Relaxed structures: P63mc GaN(10-10) on P-3m1 SrMg2N2(0001)

2 cells of GaN(10-10) on 3 of SrMg2N2(0001), with [1-213] along [1-100]; the film is strained by +4.3% and −2.0% in the plane and −0.2% along its normal. The learned potential PET-MAD placed the film on the substrate, for up to three pairs of terminations. DFT then relaxed up to 6 Å on each side of the interface, with the rest of the substrate held and the rest of the film rigid, and the same atoms of each slab alone.

The interface (28 Ga, 18 Mg, 46 N and 9 Sr atoms), relaxed in r2SCAN+rVV10:
101
Lattice="0 6.24 0 -5.404 -3.12 0 0 0 50.4" pbc="T T F"
Mg -3.603 -2.079 6.742
Mg -1.802 1.041 6.742
Mg -0.001 4.161 6.742
N -1.802 -1.041 7.326
N -3.603 2.079 7.326
N 0 2.079 7.326
Sr -5.395 -3.114 9.095
Sr -3.594 0.006 9.095
Sr -1.792 3.126 9.095
N -5.402 1.04 10.886
N -1.799 1.04 10.886
N -3.601 4.16 10.886
Mg -1.801 -1.04 11.436
Mg -3.603 2.08 11.436
Mg 0 2.08 11.436
Mg -3.603 -2.08 13.09
Mg -1.801 1.04 13.09
Mg 0 4.16 13.09
N -1.801 -1.04 13.651
N -3.603 2.08 13.651
N 0 2.08 13.651
Sr -3.603 0 15.43
Sr 0 0 15.43
Sr -1.801 3.12 15.43
N -3.603 -2.08 17.209
N -1.801 1.04 17.209
N 0 4.16 17.209
Mg -1.801 -1.04 17.77
Mg -3.603 2.08 17.77
Mg 0 2.08 17.77
Mg -3.589 -2.042 19.428
Mg -5.396 1.031 19.427
Mg -1.83 1.021 19.431
N -3.605 2.093 19.989
N -0.009 2.076 19.988
N -1.783 5.194 19.991
Sr -5.381 -3.034 21.669
Sr -1.871 3.065 21.717
Sr -3.671 0.05 21.926
N -1.78 0.99 23.311
N -3.553 -2.05 23.35
Mg -1.753 -1.006 24.031
N -5.305 1.001 24.259
Mg -0.103 1.777 24.285
Mg -3.473 2.317 24.382
Ga -5.245 0.511 26.17
N -0.664 1.846 26.321
N -3.466 3.242 26.366
Ga -2.646 -1.342 26.669
Ga -5.189 -2.709 27.2
N -3.503 0.265 27.178
Ga -2.36 1.917 27.204
N -0.823 4.948 27.24
N -4.807 -2.111 29.058
Ga -3.855 -0.362 29.057
N -2.094 2.558 29.062
Ga -1.113 4.287 29.079
N -2.131 -0.548 29.97
N -4.816 1.029 29.98
Ga -1.104 1.173 29.976
Ga -3.798 2.753 29.962
Ga -2.463 -1.159 31.798
Ga -5.165 0.401 31.798
N -0.76 1.793 31.792
N -3.462 3.353 31.792
Ga -5.166 -2.719 32.721
N -3.462 0.232 32.727
Ga -2.464 1.961 32.721
N -0.759 4.912 32.727
N -4.814 -2.107 34.542
Ga -3.814 -0.379 34.548
N -2.111 2.573 34.542
Ga -1.112 4.301 34.548
N -2.111 -0.548 35.477
N -4.812 1.012 35.477
Ga -1.113 1.181 35.471
Ga -3.815 2.741 35.471
Ga -2.463 -1.159 37.298
Ga -5.165 0.401 37.298
N -0.76 1.793 37.292
N -3.462 3.353 37.292
Ga -5.166 -2.719 38.22
N -3.462 0.232 38.226
Ga -2.464 1.961 38.22
N -0.759 4.912 38.226
N -4.807 -2.101 40.046
N -2.105 2.579 40.046
Ga -3.804 -0.363 40.059
Ga -1.102 4.317 40.059
Ga -1.121 1.163 40.916
Ga -3.823 2.723 40.916
N -2.111 -0.55 40.971
N -4.813 1.01 40.971
N -0.742 1.814 42.819
N -3.444 3.374 42.819
Ga -2.446 -1.136 42.886
Ga -5.149 0.424 42.886
Ga -5.248 -2.872 43.415
Ga -2.546 1.808 43.415
N -3.447 0.253 43.672
N -0.745 4.933 43.672

The strained slab of P63mc GaN(10-10) alone (28 Ga and 28 N atoms), relaxed in r2SCAN+rVV10:
56
Lattice="0 6.24 0 -5.404 -3.12 0 0 0 30.72" pbc="T T F"
N -0.749 1.837 6.705
N -3.451 3.397 6.705
Ga -2.551 -1.286 6.948
Ga -5.253 0.274 6.948
Ga -5.153 -2.671 7.481
Ga -2.451 2.009 7.481
N -3.449 0.28 7.551
N -0.747 4.96 7.551
N -4.816 -2.086 9.403
Ga -3.826 -0.372 9.447
N -2.114 2.594 9.403
Ga -1.124 4.308 9.447
N -2.109 -0.518 10.324
N -4.811 1.042 10.324
Ga -1.105 1.221 10.308
Ga -3.807 2.781 10.308
Ga -2.466 -1.135 12.149
Ga -5.168 0.424 12.149
N -0.763 1.816 12.143
N -3.465 3.376 12.143
Ga -5.168 -2.695 13.071
N -3.464 0.256 13.077
Ga -2.466 1.985 13.071
N -0.762 4.936 13.077
N -4.816 -2.083 14.893
Ga -3.817 -0.356 14.899
N -2.114 2.596 14.893
Ga -1.115 4.324 14.899
N -2.113 -0.524 15.827
N -4.815 1.036 15.827
Ga -1.115 1.205 15.821
Ga -3.817 2.765 15.821
Ga -2.466 -1.135 17.649
Ga -5.168 0.424 17.649
N -0.763 1.816 17.643
N -3.465 3.376 17.643
Ga -5.168 -2.695 18.571
N -3.464 0.256 18.577
Ga -2.466 1.985 18.571
N -0.762 4.936 18.577
N -4.81 -2.077 20.397
Ga -3.807 -0.339 20.41
N -2.108 2.603 20.397
Ga -1.105 4.341 20.41
N -2.113 -0.526 21.322
N -4.815 1.034 21.322
Ga -1.123 1.187 21.267
Ga -3.825 2.747 21.267
Ga -2.449 -1.112 23.236
Ga -5.151 0.448 23.236
N -0.745 1.838 23.169
N -3.447 3.398 23.169
Ga -5.25 -2.848 23.766
Ga -2.548 1.832 23.766
N -3.449 0.277 24.023
N -0.747 4.957 24.023
